Relaxed crystal structures

ScFeSi2 (Cmce), relaxed in r2SCAN:
{"group": "Cmce", "cell": {"a": 5.02, "b": 18.868, "c": 14.258}, "sites": [["Sc", "8f", 0, 0.0324, 0.1772], ["Sc", "8f", 0, 0.1226, 0.914], ["Sc", "8f", 0, 0.204, 0.6814], ["Fe", "8c", 0.25, 0.25, 0], ["Fe", "8e", 0.25, 0.1605, 0.25], ["Fe", "8f", 0, 0.0406, 0.6229], ["Si", "8d", 0.2465, 0, 0], ["Si", "8e", 0.25, 0.4145, 0.25], ["Si", "8f", 0, 0.0862, 0.358], ["Si", "8f", 0, 0.1388, 0.5077], ["Si", "8f", 0, 0.1659, 0.0996], ["Si", "8f", 0, 0.2363, 0.3563]]}

ScMnRh2 (P4/mmm), relaxed in r2SCAN:
{"group": "P4/mmm", "cell": {"a": 4.384, "c": 3.158}, "sites": [["Sc", "1a", 0, 0, 0], ["Mn", "1c", 0.5, 0.5, 0], ["Rh", "2e", 0, 0.5, 0.5]]}

ScFeCo2 (R-3m), relaxed in r2SCAN:
{"group": "R-3m", "cell": {"a": 4.93, "c": 23.241}, "sites": [["Sc", "3a", 0, 0, 0], ["Sc", "6c", 0, 0, 0.1425], ["Fe", "3b", 0, 0, 0.5], ["Fe", "6c", 0, 0, 0.3344], ["Co", "18h", 0.1642, 0.8358, 0.2499]]}

ScRh2Pb (Fm-3m), relaxed in r2SCAN:
{"group": "Fm-3m", "cell": {"a": 6.5}, "sites": [["Sc", "4a", 0, 0, 0], ["Rh", "8c", 0.25, 0.25, 0.25], ["Pb", "4b", 0.5, 0.5, 0.5]]}
